Relaxed structures: Pt(001) on Sr2TiO4(001) (K2NiF4 structure)

The metal film is strained to fit the substrate, and the learned potential PET-MAD placed it. DFT then relaxed the substrate's upper half and the film's two nearest planes, with the rest of the film rigid.

The interface (40 O, 40 Pt, 20 Sr and 10 Ti atoms), relaxed in r2SCAN+rVV10:
110
Lattice="3.875 7.7499 0 -7.7499 3.875 0 0 0 29.8879" pbc="T T F"
O 0.001 0.003 5.5
O -3.874 3.878 5.5
O 0.001 3.878 5.5
O -3.874 7.753 5.5
O 0.001 7.753 5.5
Sr -1.941 1.934 5.659
Sr -5.816 5.809 5.659
Sr -1.941 5.809 5.659
Sr 1.934 5.809 5.659
Sr -1.941 9.684 5.659
Ti -3.876 3.873 7.447
Ti -0.001 3.873 7.447
Ti -3.876 7.748 7.447
Ti -0.001 7.748 7.447
Ti 3.874 7.748 7.447
O -0.004 1.936 7.457
O -5.814 3.872 7.456
O -1.939 3.872 7.456
O 1.936 3.872 7.456
O -3.879 5.811 7.457
O -0.004 5.811 7.457
O -1.939 7.747 7.456
O 1.936 7.747 7.456
O -3.879 9.686 7.457
O -0.004 9.686 7.457
Sr -1.937 1.938 9.307
Sr -5.812 5.812 9.307
Sr -1.938 5.812 9.307
Sr 1.938 5.813 9.307
Sr -1.937 9.687 9.307
O 0 0 9.467
O -3.875 3.875 9.467
O 0 3.875 9.467
O -3.875 7.75 9.467
O 0 7.75 9.467
O -5.812 5.81 11.725
O -1.949 1.948 11.791
O -1.924 5.798 11.791
O 1.951 5.823 11.791
O -1.949 9.673 11.791
Sr 0.023 3.846 11.929
Sr -7.721 3.895 11.929
Sr -3.896 3.902 11.929
Sr -3.902 7.726 11.929
Sr 0.001 7.748 11.916
Ti -1.925 1.93 13.723
O -0.015 1.94 13.735
O -5.816 3.857 13.735
O 1.943 3.889 13.734
O -3.858 5.806 13.734
Ti -1.947 5.816 13.725
Ti 1.933 5.799 13.723
Ti -1.931 9.696 13.723
O -3.869 1.939 13.752
O -1.936 3.873 13.828
Ti -5.811 5.81 13.807
O -0.003 5.806 13.752
O 1.943 7.743 13.752
O -1.94 7.753 13.752
O -3.874 9.685 13.828
Sr 0.002 7.749 15.483
O -5.811 5.81 15.62
Sr -0.022 3.845 15.652
Sr -3.85 3.899 15.652
Sr -3.901 7.771 15.652
Sr -3.847 11.598 15.652
O -1.901 1.861 15.786
O 1.867 5.773 15.785
O -1.973 5.882 15.785
O -1.863 9.72 15.786
Pt -2.227 1.302 17.787
Pt 1.305 6.102 17.786
Pt -1.636 6.44 17.786
Pt -1.307 9.387 17.787
Pt 0.773 3.489 18.546
Pt -1.934 3.87 18.505
Pt -4.64 4.249 18.547
Pt -7.366 4.638 18.547
Pt -4.25 6.975 18.546
Pt -3.875 9.683 18.505
Pt 0.003 7.746 19.484
Pt -3.513 2.508 20.297
Pt -0.353 5.233 20.295
Pt 2.515 7.387 20.296
Pt -2.508 8.102 20.296
Pt -0.835 2.304 20.376
Pt 2.314 4.708 20.376
Pt -3.032 5.435 20.376
Pt -5.808 5.807 20.428
Pt -2.306 10.78 20.376
Pt 0.779 3.482 22.311
Pt -1.934 3.869 22.311
Pt -4.646 4.257 22.311
Pt -7.359 4.644 22.311
Pt 1.166 6.194 22.311
Pt -1.546 6.582 22.311
Pt -4.259 6.969 22.311
Pt 1.554 8.907 22.311
Pt -1.159 9.294 22.311
Pt -3.871 9.682 22.311
Pt -0.771 2.319 24.274
Pt -3.484 2.707 24.274
Pt -0.384 5.032 24.274
Pt -3.096 5.419 24.274
Pt -5.808 5.807 24.274
Pt 2.716 7.357 24.274
Pt 0.004 7.744 24.274
Pt -2.708 8.132 24.274
Pt -5.421 8.519 24.274
Pt -2.321 10.844 24.274

The substrate's slab alone (40 O, 20 Sr and 10 Ti atoms), relaxed in r2SCAN+rVV10:
70
Lattice="3.875 7.7499 0 -7.7499 3.875 0 0 0 29.8879" pbc="T T F"
O 0.001 0.003 5.5
O -3.874 3.878 5.5
O 0.001 3.878 5.5
O -3.874 7.753 5.5
O 0.001 7.753 5.5
Sr -1.941 1.934 5.659
Sr -5.816 5.809 5.659
Sr -1.941 5.809 5.659
Sr 1.934 5.809 5.659
Sr -1.941 9.684 5.659
Ti -3.876 3.873 7.447
Ti -0.001 3.873 7.447
Ti -3.876 7.748 7.447
Ti -0.001 7.748 7.447
Ti 3.874 7.748 7.447
O -0.004 1.936 7.457
O -5.814 3.872 7.456
O -1.939 3.872 7.456
O 1.936 3.872 7.456
O -3.879 5.811 7.457
O -0.004 5.811 7.457
O -1.939 7.747 7.456
O 1.936 7.747 7.456
O -3.879 9.686 7.457
O -0.004 9.686 7.457
Sr -1.937 1.938 9.307
Sr -5.812 5.812 9.307
Sr -1.938 5.812 9.307
Sr 1.938 5.813 9.307
Sr -1.937 9.687 9.307
O 0 0 9.467
O -3.875 3.875 9.467
O 0 3.875 9.467
O -3.875 7.75 9.467
O 0 7.75 9.467
O -1.938 1.938 11.768
O -5.812 5.813 11.768
O -1.938 5.813 11.768
O 1.937 5.813 11.768
O -1.938 9.688 11.768
Sr 0 0 11.917
Sr -3.875 3.875 11.917
Sr 0 3.875 11.917
Sr -3.875 7.75 11.917
Sr 0 7.75 11.917
O -3.875 1.938 13.768
Ti -1.937 1.937 13.778
O 0 1.938 13.768
O -5.813 3.876 13.768
O -1.938 3.876 13.768
O 1.937 3.875 13.768
Ti -5.812 5.812 13.778
O -3.875 5.813 13.768
Ti -1.937 5.812 13.778
O 0 5.813 13.768
Ti 1.938 5.812 13.778
O -1.938 7.75 13.768
O 1.937 7.75 13.768
O -3.875 9.688 13.768
Ti -1.937 9.687 13.778
Sr 0 -0.001 15.554
Sr -3.875 3.874 15.554
Sr 0 3.874 15.554
Sr -3.875 7.749 15.554
Sr 0 7.749 15.554
O -1.938 1.939 15.723
O -5.813 5.814 15.723
O -1.938 5.814 15.723
O 1.937 5.814 15.723
O -1.938 9.689 15.723

The strained film alone (40 Pt atoms), relaxed in r2SCAN+rVV10:
40
Lattice="3.875 7.7499 0 -7.7499 3.875 0 0 0 29.8879" pbc="T T F"
Pt 1.099 3.176 17.989
Pt -1.614 3.564 17.989
Pt -4.326 3.951 17.989
Pt -7.039 4.339 17.989
Pt 1.486 5.889 17.989
Pt -1.226 6.276 17.989
Pt -3.939 6.664 17.989
Pt 1.874 8.601 17.989
Pt -0.839 8.989 17.989
Pt -3.551 9.376 17.989
Pt -0.45 2.017 19.941
Pt -3.162 2.404 19.941
Pt -0.062 4.729 19.941
Pt -2.774 5.117 19.941
Pt -5.487 5.504 19.941
Pt 3.038 7.054 19.941
Pt 0.326 7.442 19.941
Pt -2.387 7.829 19.941
Pt -5.099 8.217 19.941
Pt -2 10.542 19.941
Pt 1.103 3.183 21.918
Pt -1.61 3.571 21.918
Pt -4.322 3.958 21.918
Pt -7.035 4.346 21.918
Pt 1.49 5.896 21.918
Pt -1.222 6.283 21.918
Pt -3.935 6.671 21.918
Pt 1.878 8.608 21.918
Pt -0.835 8.996 21.918
Pt -3.547 9.383 21.918
Pt -0.447 2.021 23.881
Pt -3.16 2.408 23.881
Pt -0.06 4.733 23.881
Pt -2.772 5.121 23.881
Pt -5.485 5.508 23.881
Pt 3.04 7.058 23.881
Pt 0.328 7.446 23.881
Pt -2.385 7.833 23.881
Pt -5.097 8.221 23.881
Pt -1.997 10.546 23.881
